Relaxed structures from a DFT study of the Σ5 (210)[001] symmetric tilt grain boundary in bcc Mo

They can include metastable forms and reference structures, such as a clean host or a free molecule. Learned potentials proposed many of the starting structures, and made any amorphous part.

One form of the boundary (Mo38), relaxed in r2SCAN:
{"group": "P2_1", "cell": {"a": 3.151, "b": 27.311, "c": 7.045, "beta": 90.0}, "sites": [["Mo", "2a", 0.0142, 0.1643, 0.4562], ["Mo", "2a", 0.0324, 0.7556, 0.2681], ["Mo", "2a", 0.0447, 0.8615, 0.0763], ["Mo", "2a", 0.0447, 0.0694, 0.6808], ["Mo", "2a", 0.0473, 0.9655, 0.8762], ["Mo", "2a", 0.0482, 0.016, 0.278], ["Mo", "2a", 0.0485, 0.9135, 0.4758], ["Mo", "2a", 0.0491, 0.8119, 0.6763], ["Mo", "2a", 0.0765, 0.1191, 0.071], ["Mo", "2a", 0.1054, 0.7076, 0.8977], ["Mo", "2a", 0.4393, 0.2849, 0.0214], ["Mo", "2a", 0.4485, 0.5436, 0.0269], ["Mo", "2a", 0.4517, 0.4396, 0.8249], ["Mo", "2a", 0.4519, 0.3883, 0.224], ["Mo", "2a", 0.4521, 0.4911, 0.4228], ["Mo", "2a", 0.4544, 0.5912, 0.6241], ["Mo", "2a", 0.4553, 0.3365, 0.6273], ["Mo", "2a", 0.4627, 0.2389, 0.4243], ["Mo", "2a", 0.4888, 0.6547, 0.2272]]}

One form of the boundary (Mo36), relaxed in r2SCAN:
{"group": "P2_1", "cell": {"a": 3.151, "b": 25.89, "c": 7.045, "beta": 90.0}, "sites": [["Mo", "2a", 0.1517, 0.7697, 0.2478], ["Mo", "2a", 0.2022, 0.0966, 0.6248], ["Mo", "2a", 0.2047, 0.8796, 0.0275], ["Mo", "2a", 0.2053, 0.0411, 0.2293], ["Mo", "2a", 0.2055, 0.9868, 0.8257], ["Mo", "2a", 0.2069, 0.1466, 0.0275], ["Mo", "2a", 0.2083, 0.932, 0.4274], ["Mo", "2a", 0.2197, 0.8205, 0.6195], ["Mo", "2a", 0.2384, 0.2137, 0.4238], ["Mo", "2a", 0.263, 0.7238, 0.8936], ["Mo", "2a", 0.2853, 0.3023, 0.074], ["Mo", "2a", 0.2923, 0.6239, 0.6681], ["Mo", "2a", 0.2928, 0.4052, 0.2761], ["Mo", "2a", 0.296, 0.5143, 0.4728], ["Mo", "2a", 0.2966, 0.4599, 0.8724], ["Mo", "2a", 0.2967, 0.5675, 0.0713], ["Mo", "2a", 0.3066, 0.3507, 0.6701], ["Mo", "2a", 0.324, 0.6763, 0.2782]]}

One form of the boundary (Mo36), relaxed in r2SCAN:
{"group": "P2_1", "cell": {"a": 3.151, "b": 25.889, "c": 7.045, "beta": 90.0}, "sites": [["Mo", "2a", 0.153, 0.7276, 0.7483], ["Mo", "2a", 0.2025, 0.4008, 0.1255], ["Mo", "2a", 0.2051, 0.6178, 0.5282], ["Mo", "2a", 0.2057, 0.4563, 0.73], ["Mo", "2a", 0.2059, 0.5106, 0.3264], ["Mo", "2a", 0.2073, 0.3509, 0.5282], ["Mo", "2a", 0.2088, 0.5654, 0.9281], ["Mo", "2a", 0.2197, 0.6769, 0.1204], ["Mo", "2a", 0.2388, 0.2836, 0.924], ["Mo", "2a", 0.2624, 0.7736, 0.3936], ["Mo", "2a", 0.2852, 0.1952, 0.5732], ["Mo", "2a", 0.2918, 0.8735, 0.1674], ["Mo", "2a", 0.2924, 0.0922, 0.7753], ["Mo", "2a", 0.2955, 0.9831, 0.9721], ["Mo", "2a", 0.2961, 0.0375, 0.3717], ["Mo", "2a", 0.2963, 0.9299, 0.5706], ["Mo", "2a", 0.306, 0.1467, 0.1692], ["Mo", "2a", 0.324, 0.8211, 0.7776]]}

One form of the boundary (Mo36), relaxed in r2SCAN:
{"group": "P2_1", "cell": {"a": 3.151, "b": 25.885, "c": 7.045, "beta": 90.0}, "sites": [["Mo", "2a", 0.1766, 0.2682, 0.7231], ["Mo", "2a", 0.1951, 0.5939, 0.3317], ["Mo", "2a", 0.2047, 0.3771, 0.9304], ["Mo", "2a", 0.205, 0.4848, 0.1293], ["Mo", "2a", 0.2056, 0.4303, 0.5289], ["Mo", "2a", 0.2085, 0.5394, 0.7257], ["Mo", "2a", 0.2093, 0.3207, 0.3336], ["Mo", "2a", 0.2151, 0.6424, 0.9276], ["Mo", "2a", 0.2383, 0.2209, 0.1068], ["Mo", "2a", 0.2609, 0.7308, 0.5755], ["Mo", "2a", 0.28, 0.124, 0.3787], ["Mo", "2a", 0.2903, 0.0126, 0.5709], ["Mo", "2a", 0.2917, 0.7981, 0.9708], ["Mo", "2a", 0.2931, 0.9578, 0.1726], ["Mo", "2a", 0.2932, 0.9035, 0.7689], ["Mo", "2a", 0.2941, 0.0651, 0.9709], ["Mo", "2a", 0.2965, 0.848, 0.3736], ["Mo", "2a", 0.3449, 0.1748, 0.7512]]}

One form of the boundary (Mo38), relaxed in r2SCAN:
{"group": "P2_1", "cell": {"a": 3.151, "b": 27.311, "c": 7.045, "beta": 90.0}, "sites": [["Mo", "2a", 0.0143, 0.667, 0.0438], ["Mo", "2a", 0.0326, 0.2584, 0.232], ["Mo", "2a", 0.0451, 0.3643, 0.4238], ["Mo", "2a", 0.0452, 0.5722, 0.8192], ["Mo", "2a", 0.0478, 0.4683, 0.6239], ["Mo", "2a", 0.0488, 0.5188, 0.2221], ["Mo", "2a", 0.049, 0.4163, 0.0243], ["Mo", "2a", 0.0495, 0.3147, 0.8238], ["Mo", "2a", 0.0771, 0.6218, 0.429], ["Mo", "2a", 0.1062, 0.2103, 0.6023], ["Mo", "2a", 0.4388, 0.7877, 0.4785], ["Mo", "2a", 0.448, 0.0464, 0.4731], ["Mo", "2a", 0.4512, 0.9424, 0.675], ["Mo", "2a", 0.4514, 0.8911, 0.2759], ["Mo", "2a", 0.4516, 0.9939, 0.0772], ["Mo", "2a", 0.454, 0.0939, 0.8759], ["Mo", "2a", 0.4548, 0.8393, 0.8725], ["Mo", "2a", 0.4623, 0.7417, 0.0756], ["Mo", "2a", 0.4887, 0.1575, 0.2728]]}

The boundary's supercell (Mo146), relaxed in r2SCAN:
146
Lattice="12.6031 0 0 0 7.0453 0 0 0 26.1918" pbc="T T T"
Mo 10.255 6.348 0.226
Mo 0.809 6.351 0.205
Mo 3.969 6.355 0.254
Mo 7.107 6.352 0.276
Mo 2.384 1.39 0.948
Mo 11.837 1.39 0.929
Mo 5.538 1.382 1.01
Mo 8.688 1.381 0.972
Mo 0.794 3.522 1.583
Mo 3.942 3.523 1.629
Mo 7.117 3.524 1.646
Mo 10.281 3.513 1.601
Mo 2.363 5.655 2.223
Mo 11.837 5.66 2.19
Mo 8.738 5.642 2.303
Mo 5.521 5.628 2.397
Mo 3.987 0.65 3.238
Mo 0.824 0.704 3.165
Mo 10.233 0.675 3.189
Mo 7.082 0.616 3.269
Mo 11.838 2.824 3.626
Mo 2.343 2.867 3.632
Mo 8.707 2.855 3.636
Mo 5.513 2.895 3.662
Mo 0.655 5.29 4.391
Mo 10.696 5.275 4.544
Mo 3.143 5.355 4.678
Mo 8.194 5.275 4.8
Mo 5.634 5.289 4.962
Mo 7.066 2.826 5.724
Mo 0.79 2.896 5.688
Mo 3.958 2.867 5.718
Mo 10.198 2.857 5.713
Mo 11.821 0.616 6.08
Mo 2.314 0.653 6.113
Mo 5.479 0.706 6.186
Mo 8.673 0.675 6.16
Mo 0.783 5.63 6.956
Mo 10.166 5.643 7.044
Mo 3.938 5.657 7.129
Mo 7.067 5.662 7.158
Mo 2.36 3.524 7.721
Mo 8.623 3.515 7.748
Mo 11.788 3.526 7.703
Mo 5.506 3.523 7.767
Mo 0.764 1.384 8.34
Mo 3.918 1.392 8.402
Mo 7.068 1.392 8.42
Mo 10.217 1.383 8.377
Mo 8.65 6.35 9.124
Mo 2.332 6.357 9.096
Mo 5.493 6.353 9.145
Mo 11.797 6.354 9.074
Mo 0.765 4.219 9.782
Mo 3.916 4.217 9.849
Mo 10.22 4.216 9.812
Mo 7.069 4.213 9.876
Mo 2.343 2.115 10.5
Mo 5.494 2.103 10.538
Mo 8.641 2.103 10.523
Mo 11.794 2.115 10.484
Mo 0.767 0.004 11.186
Mo 3.915 0.002 11.236
Mo 10.217 0 11.21
Mo 7.07 7.043 11.26
Mo 2.339 4.944 11.922
Mo 8.645 4.932 11.946
Mo 11.795 4.944 11.908
Mo 5.493 4.933 11.961
Mo 0.767 2.835 12.57
Mo 3.919 2.831 12.633
Mo 10.218 2.83 12.598
Mo 7.067 2.828 12.664
Mo 2.348 0.697 13.321
Mo 8.634 0.691 13.349
Mo 11.794 0.695 13.301
Mo 5.496 0.694 13.372
Mo 0.766 5.655 14.025
Mo 10.219 5.655 14.044
Mo 3.915 5.664 14.068
Mo 7.065 5.664 14.106
Mo 2.322 3.532 14.697
Mo 5.486 3.521 14.742
Mo 8.661 3.523 14.725
Mo 11.809 3.524 14.679
Mo 0.766 1.386 15.286
Mo 10.24 1.39 15.319
Mo 3.865 1.404 15.399
Mo 7.082 1.418 15.493
Mo 11.779 6.341 16.26
Mo 2.37 6.371 16.285
Mo 8.616 6.396 16.334
Mo 5.521 6.43 16.365
Mo 0.766 4.221 16.721
Mo 3.896 4.19 16.732
Mo 10.26 4.178 16.727
Mo 7.09 4.15 16.758
Mo 11.948 1.756 17.486
Mo 1.907 1.77 17.64
Mo 9.46 1.69 17.774
Mo 4.409 1.77 17.896
Mo 6.969 1.756 18.058
Mo 11.813 4.15 18.784
Mo 2.405 4.188 18.809
Mo 5.537 4.22 18.82
Mo 8.645 4.178 18.814
Mo 0.782 6.43 19.176
Mo 10.289 6.393 19.209
Mo 7.124 6.339 19.282
Mo 3.931 6.37 19.256
Mo 2.437 1.403 20.14
Mo 11.82 1.415 20.052
Mo 8.665 1.388 20.225
Mo 5.536 1.384 20.254
Mo 0.815 3.519 20.798
Mo 3.98 3.53 20.844
Mo 10.243 3.521 20.817
Mo 7.097 3.522 20.863
Mo 11.839 5.661 21.436
Mo 2.386 5.662 21.473
Mo 5.535 5.653 21.516
Mo 8.685 5.653 21.498
Mo 0.806 0.692 22.17
Mo 3.954 0.696 22.22
Mo 7.11 0.693 22.241
Mo 10.271 0.688 22.192
Mo 2.383 2.829 22.908
Mo 8.687 2.828 22.944
Mo 11.838 2.826 22.878
Mo 5.534 2.833 22.971
Mo 0.809 4.93 23.58
Mo 3.962 4.942 23.619
Mo 7.109 4.942 23.634
Mo 10.26 4.931 23.595
Mo 2.387 0 24.305
Mo 8.688 7.044 24.332
Mo 11.836 7.041 24.282
Mo 5.534 0.002 24.356
Mo 0.808 2.101 25.003
Mo 3.958 2.113 25.042
Mo 10.264 2.101 25.018
Mo 7.11 2.113 25.057
Mo 2.385 4.215 25.694
Mo 8.685 4.214 25.729
Mo 11.836 4.211 25.666
Mo 5.536 4.217 25.76

The boundary's supercell (Mo144), relaxed in r2SCAN:
144
Lattice="12.6031 0 0 0 7.0453 0 0 0 26.1918" pbc="T T T"
Mo 0.92 6.509 0.283
Mo 4.07 6.509 0.283
Mo 7.221 6.509 0.283
Mo 10.372 6.509 0.282
Mo 2.505 1.553 0.976
Mo 5.656 1.553 0.976
Mo 8.807 1.553 0.976
Mo 11.958 1.553 0.976
Mo 0.938 3.688 1.655
Mo 4.088 3.688 1.655
Mo 7.239 3.688 1.655
Mo 10.39 3.688 1.655
Mo 2.549 5.816 2.389
Mo 5.699 5.816 2.389
Mo 8.85 5.816 2.388
Mo 12.001 5.816 2.388
Mo 0.877 0.816 3.196
Mo 4.028 0.816 3.196
Mo 7.179 0.815 3.196
Mo 10.33 0.815 3.196
Mo 2.481 2.98 3.673
Mo 5.631 2.98 3.672
Mo 8.782 2.98 3.672
Mo 11.933 2.98 3.672
Mo 1.126 5.265 4.536
Mo 4.278 5.266 4.536
Mo 7.429 5.266 4.537
Mo 10.578 5.266 4.536
Mo 0.739 2.78 5.737
Mo 3.89 2.78 5.738
Mo 7.041 2.78 5.738
Mo 10.192 2.781 5.737
Mo 2.312 0.545 6.061
Mo 5.463 0.545 6.062
Mo 8.614 0.545 6.062
Mo 11.764 0.545 6.063
Mo 0.561 5.497 6.981
Mo 3.712 5.497 6.982
Mo 6.862 5.497 6.982
Mo 10.013 5.497 6.982
Mo 2.222 3.35 7.768
Mo 5.373 3.35 7.768
Mo 8.524 3.35 7.768
Mo 11.674 3.35 7.768
Mo 0.644 1.204 8.366
Mo 3.795 1.204 8.366
Mo 6.946 1.204 8.366
Mo 10.096 1.204 8.366
Mo 2.207 6.184 9.082
Mo 5.358 6.184 9.083
Mo 8.509 6.184 9.083
Mo 11.66 6.184 9.083
Mo 0.636 4.046 9.829
Mo 3.787 4.046 9.829
Mo 6.938 4.046 9.829
Mo 10.089 4.046 9.829
Mo 2.217 1.93 10.531
Mo 5.368 1.93 10.531
Mo 8.519 1.93 10.531
Mo 11.669 1.93 10.531
Mo 0.637 6.876 11.226
Mo 3.788 6.876 11.226
Mo 6.939 6.876 11.226
Mo 10.089 6.876 11.226
Mo 2.22 4.774 11.943
Mo 5.371 4.774 11.943
Mo 8.521 4.774 11.943
Mo 11.672 4.774 11.943
Mo 0.638 2.652 12.646
Mo 3.789 2.652 12.646
Mo 6.94 2.652 12.646
Mo 10.091 2.652 12.646
Mo 2.231 0.536 13.378
Mo 5.382 0.536 13.379
Mo 8.533 0.536 13.379
Mo 11.683 0.536 13.379
Mo 0.646 5.492 14.072
Mo 3.796 5.492 14.072
Mo 6.947 5.492 14.072
Mo 10.098 5.492 14.072
Mo 2.213 3.357 14.751
Mo 5.364 3.357 14.751
Mo 8.515 3.357 14.751
Mo 11.665 3.357 14.751
Mo 0.602 1.23 15.484
Mo 3.753 1.23 15.484
Mo 6.904 1.23 15.485
Mo 10.054 1.23 15.484
Mo 2.274 6.23 16.292
Mo 5.424 6.23 16.292
Mo 8.575 6.23 16.292
Mo 11.726 6.23 16.292
Mo 0.67 4.065 16.768
Mo 3.821 4.065 16.768
Mo 6.972 4.065 16.768
Mo 10.122 4.066 16.768
Mo 2.025 1.779 17.632
Mo 5.174 1.779 17.633
Mo 8.326 1.78 17.632
Mo 11.477 1.78 17.632
Mo 2.411 4.265 18.833
Mo 5.562 4.265 18.834
Mo 8.713 4.265 18.834
Mo 11.864 4.266 18.833
Mo 0.839 6.5 19.159
Mo 3.989 6.5 19.158
Mo 7.14 6.5 19.158
Mo 10.291 6.5 19.157
Mo 2.59 1.549 20.078
Mo 5.741 1.549 20.078
Mo 8.891 1.549 20.078
Mo 12.043 1.549 20.077
Mo 0.929 3.696 20.864
Mo 4.079 3.696 20.864
Mo 7.23 3.696 20.864
Mo 10.381 3.696 20.864
Mo 2.507 5.842 21.462
Mo 5.657 5.841 21.462
Mo 8.808 5.841 21.462
Mo 11.959 5.841 21.462
Mo 0.943 0.861 22.178
Mo 4.094 0.861 22.179
Mo 7.245 0.861 22.179
Mo 10.396 0.861 22.178
Mo 2.514 2.999 22.925
Mo 5.665 2.999 22.925
Mo 8.816 2.999 22.925
Mo 11.967 2.999 22.924
Mo 0.934 5.115 23.627
Mo 4.084 5.115 23.627
Mo 7.235 5.116 23.627
Mo 10.386 5.115 23.627
Mo 2.514 0.169 24.322
Mo 5.664 0.169 24.322
Mo 8.815 0.169 24.321
Mo 11.966 0.169 24.321
Mo 0.931 2.271 25.039
Mo 4.082 2.271 25.039
Mo 7.233 2.272 25.039
Mo 10.383 2.272 25.039
Mo 2.512 4.393 25.742
Mo 5.663 4.393 25.742
Mo 8.814 4.393 25.742
Mo 11.965 4.393 25.742

The cleaved cell (Mo146), relaxed in r2SCAN:
146
Lattice="12.6031 0 0 0 7.0453 0 0 0 39.1918" pbc="T T F"
Mo 5.482 4.848 6.921
Mo 8.653 4.846 6.917
Mo 3.973 2.854 7.534
Mo 7.069 2.861 7.483
Mo 10.164 2.855 7.531
Mo 0.769 2.681 7.558
Mo 2.326 0.781 8.129
Mo 8.652 0.774 8.147
Mo 11.815 0.782 8.124
Mo 5.487 0.773 8.152
Mo 7.068 5.622 8.738
Mo 10.206 5.644 8.747
Mo 3.932 5.642 8.754
Mo 0.768 5.736 8.839
Mo 2.344 3.543 9.468
Mo 5.494 3.517 9.541
Mo 8.643 3.517 9.536
Mo 11.796 3.544 9.464
Mo 0.769 1.416 10.214
Mo 3.906 1.402 10.199
Mo 7.068 1.385 10.203
Mo 10.232 1.403 10.192
Mo 2.333 6.337 10.881
Mo 5.482 6.338 10.929
Mo 8.657 6.338 10.923
Mo 11.807 6.339 10.876
Mo 0.769 4.228 11.597
Mo 3.914 4.236 11.608
Mo 7.068 4.239 11.635
Mo 10.225 4.237 11.598
Mo 2.348 2.12 12.312
Mo 5.498 2.12 12.337
Mo 8.637 2.119 12.331
Mo 11.794 2.119 12.306
Mo 0.771 0.01 12.995
Mo 3.926 0.011 13.022
Mo 7.066 0.017 13.045
Mo 10.21 0.01 13.009
Mo 8.639 4.947 13.745
Mo 2.347 4.959 13.727
Mo 11.794 4.959 13.716
Mo 5.497 4.945 13.753
Mo 0.769 2.848 14.382
Mo 3.922 2.847 14.419
Mo 7.068 2.843 14.446
Mo 10.216 2.849 14.398
Mo 2.352 0.709 15.133
Mo 8.633 0.703 15.142
Mo 11.793 0.708 15.117
Mo 5.496 0.706 15.153
Mo 0.771 5.669 15.831
Mo 10.215 5.668 15.845
Mo 3.924 5.673 15.859
Mo 7.066 5.677 15.888
Mo 5.487 3.536 16.53
Mo 8.661 3.54 16.521
Mo 11.809 3.546 16.491
Mo 2.323 3.55 16.505
Mo 0.765 1.4 17.085
Mo 10.24 1.405 17.116
Mo 3.874 1.416 17.186
Mo 7.086 1.429 17.283
Mo 2.376 6.385 18.113
Mo 8.611 6.407 18.133
Mo 11.773 6.369 18.091
Mo 5.518 6.445 18.152
Mo 0.765 4.234 18.524
Mo 3.894 4.19 18.529
Mo 7.087 4.167 18.547
Mo 10.257 4.192 18.53
Mo 11.947 1.785 19.293
Mo 1.913 1.766 19.425
Mo 9.458 1.677 19.57
Mo 4.397 1.759 19.697
Mo 6.964 1.787 19.848
Mo 2.398 4.194 20.604
Mo 5.528 4.236 20.607
Mo 8.638 4.195 20.604
Mo 11.805 4.174 20.588
Mo 0.776 6.447 20.98
Mo 3.915 6.391 21.014
Mo 10.282 6.41 20.992
Mo 7.118 6.372 21.05
Mo 2.418 1.418 21.94
Mo 11.804 1.433 21.861
Mo 5.528 1.404 22.049
Mo 8.655 1.41 22.024
Mo 0.801 3.535 22.595
Mo 7.087 3.548 22.641
Mo 10.232 3.549 22.611
Mo 3.969 3.555 22.627
Mo 2.366 5.676 23.276
Mo 5.521 5.672 23.304
Mo 8.679 5.673 23.294
Mo 11.829 5.68 23.254
Mo 0.794 0.709 23.981
Mo 3.938 0.711 23.997
Mo 7.101 0.714 24.018
Mo 10.263 0.708 23.984
Mo 2.367 2.85 24.711
Mo 11.828 2.849 24.693
Mo 8.677 2.854 24.741
Mo 5.522 2.857 24.754
Mo 0.794 4.943 25.37
Mo 3.943 4.962 25.404
Mo 7.1 4.962 25.406
Mo 10.254 4.956 25.393
Mo 2.363 0.022 26.112
Mo 5.521 0.021 26.136
Mo 8.681 0.02 26.13
Mo 11.831 0.021 26.098
Mo 0.795 2.13 26.801
Mo 3.94 2.118 26.812
Mo 7.1 2.128 26.832
Mo 10.257 2.117 26.806
Mo 2.369 4.244 27.514
Mo 5.527 4.245 27.538
Mo 8.672 4.244 27.533
Mo 11.825 4.242 27.507
Mo 0.795 6.34 28.181
Mo 3.958 6.344 28.242
Mo 7.099 6.338 28.243
Mo 10.239 6.342 28.234
Mo 2.374 1.396 28.949
Mo 5.534 1.416 28.948
Mo 8.665 1.414 28.943
Mo 11.822 1.395 28.944
Mo 0.796 3.524 29.597
Mo 3.949 3.519 29.612
Mo 10.247 3.518 29.606
Mo 7.098 3.56 29.659
Mo 2.377 5.643 30.386
Mo 11.82 5.642 30.384
Mo 5.528 5.69 30.374
Mo 8.669 5.688 30.369
Mo 0.796 0.762 30.983
Mo 3.971 0.795 31.016
Mo 7.098 0.758 30.989
Mo 10.223 0.792 31.009
Mo 5.47 2.863 31.604
Mo 8.727 2.863 31.601
Mo 2.351 2.873 31.681
Mo 11.843 2.871 31.679
Mo 3.899 4.888 32.217
Mo 10.298 4.886 32.214
Mo 0.795 4.756 32.275

The cleaved cell (Mo146), relaxed in r2SCAN:
146
Lattice="12.6031 0 0 0 7.0453 0 0 0 39.1918" pbc="T T F"
Mo 2.345 2.255 6.623
Mo 0.839 0.017 7.186
Mo 2.269 4.933 7.732
Mo 11.818 4.979 7.792
Mo 8.652 4.811 7.862
Mo 5.486 4.879 7.875
Mo 0.777 2.879 8.346
Mo 3.895 2.822 8.418
Mo 7.053 2.91 8.443
Mo 10.226 2.887 8.458
Mo 2.353 0.655 9.033
Mo 11.831 0.709 9.042
Mo 5.499 0.758 9.135
Mo 8.667 0.785 9.119
Mo 7.07 5.65 9.735
Mo 10.207 5.661 9.738
Mo 0.752 5.623 9.787
Mo 3.936 5.632 9.758
Mo 2.344 3.515 10.503
Mo 5.525 3.524 10.542
Mo 8.637 3.519 10.516
Mo 11.765 3.522 10.506
Mo 0.764 1.414 11.157
Mo 3.944 1.408 11.189
Mo 7.07 1.398 11.16
Mo 10.2 1.401 11.18
Mo 2.357 6.344 11.896
Mo 5.497 6.338 11.914
Mo 8.64 6.331 11.904
Mo 11.796 6.353 11.89
Mo 0.768 4.238 12.596
Mo 3.921 4.248 12.606
Mo 7.067 4.229 12.607
Mo 10.223 4.242 12.584
Mo 2.35 2.122 13.308
Mo 5.493 2.114 13.32
Mo 8.642 2.12 13.307
Mo 11.795 2.12 13.306
Mo 0.772 0.019 13.981
Mo 3.921 0.011 14.017
Mo 7.065 0.015 14.018
Mo 10.212 0.009 14.001
Mo 5.494 4.939 14.742
Mo 8.643 4.945 14.742
Mo 2.349 4.951 14.721
Mo 11.799 4.953 14.708
Mo 0.77 2.845 15.369
Mo 3.919 2.843 15.407
Mo 7.069 2.842 15.435
Mo 10.219 2.845 15.379
Mo 2.353 0.703 16.126
Mo 5.498 0.702 16.148
Mo 8.634 0.703 16.132
Mo 11.796 0.703 16.108
Mo 0.771 5.662 16.817
Mo 10.213 5.663 16.833
Mo 3.929 5.669 16.851
Mo 7.066 5.676 16.872
Mo 2.328 3.546 17.496
Mo 5.494 3.534 17.523
Mo 8.661 3.535 17.515
Mo 11.808 3.543 17.48
Mo 0.767 1.395 18.077
Mo 10.24 1.401 18.097
Mo 3.876 1.414 18.179
Mo 7.092 1.425 18.267
Mo 2.375 6.38 19.113
Mo 5.516 6.438 19.145
Mo 8.615 6.399 19.122
Mo 11.781 6.363 19.08
Mo 0.764 4.227 19.518
Mo 3.898 4.184 19.522
Mo 7.092 4.164 19.531
Mo 10.261 4.186 19.517
Mo 11.924 1.766 20.272
Mo 1.892 1.748 20.432
Mo 9.431 1.678 20.549
Mo 4.376 1.751 20.701
Mo 6.943 1.776 20.835
Mo 11.811 4.143 21.575
Mo 2.398 4.172 21.594
Mo 5.527 4.217 21.596
Mo 8.64 4.182 21.596
Mo 7.114 6.344 22.039
Mo 0.77 6.43 21.977
Mo 3.91 6.364 22.025
Mo 10.284 6.396 21.992
Mo 11.816 1.419 22.84
Mo 2.418 1.4 22.934
Mo 5.523 1.381 23.036
Mo 8.653 1.384 22.998
Mo 0.803 3.522 23.602
Mo 3.968 3.531 23.628
Mo 7.087 3.527 23.638
Mo 10.234 3.523 23.603
Mo 11.832 5.663 24.223
Mo 5.522 5.649 24.28
Mo 2.371 5.662 24.259
Mo 8.681 5.651 24.277
Mo 0.794 0.691 24.974
Mo 3.939 0.693 25.001
Mo 7.103 0.69 25.007
Mo 10.263 0.688 24.978
Mo 2.37 2.832 25.697
Mo 5.526 2.839 25.744
Mo 8.68 2.826 25.711
Mo 11.825 2.834 25.685
Mo 0.797 4.931 26.386
Mo 3.944 4.939 26.405
Mo 7.106 4.943 26.409
Mo 10.251 4.935 26.385
Mo 2.367 7.039 27.105
Mo 5.525 7.03 27.112
Mo 8.685 7.043 27.104
Mo 11.825 7.029 27.076
Mo 0.801 2.104 27.797
Mo 3.939 2.107 27.812
Mo 7.101 2.106 27.808
Mo 10.256 2.106 27.794
Mo 2.369 4.206 28.521
Mo 5.512 4.216 28.545
Mo 8.678 4.215 28.487
Mo 11.838 4.212 28.517
Mo 0.807 6.324 29.209
Mo 3.937 6.324 29.224
Mo 7.097 6.31 29.24
Mo 10.258 6.308 29.225
Mo 2.374 1.423 29.937
Mo 5.521 1.385 29.908
Mo 8.677 1.391 29.895
Mo 11.831 1.381 29.89
Mo 0.806 3.552 30.634
Mo 7.096 3.518 30.677
Mo 10.257 3.514 30.665
Mo 3.943 3.553 30.651
Mo 2.373 5.678 31.271
Mo 5.497 5.705 31.322
Mo 8.676 5.671 31.289
Mo 11.852 5.699 31.306
Mo 0.743 0.728 31.878
Mo 3.997 0.725 31.888
Mo 7.121 0.743 31.962
Mo 10.23 0.741 31.951
Mo 5.574 2.771 32.503
Mo 11.78 2.764 32.492
Mo 8.679 2.632 32.569
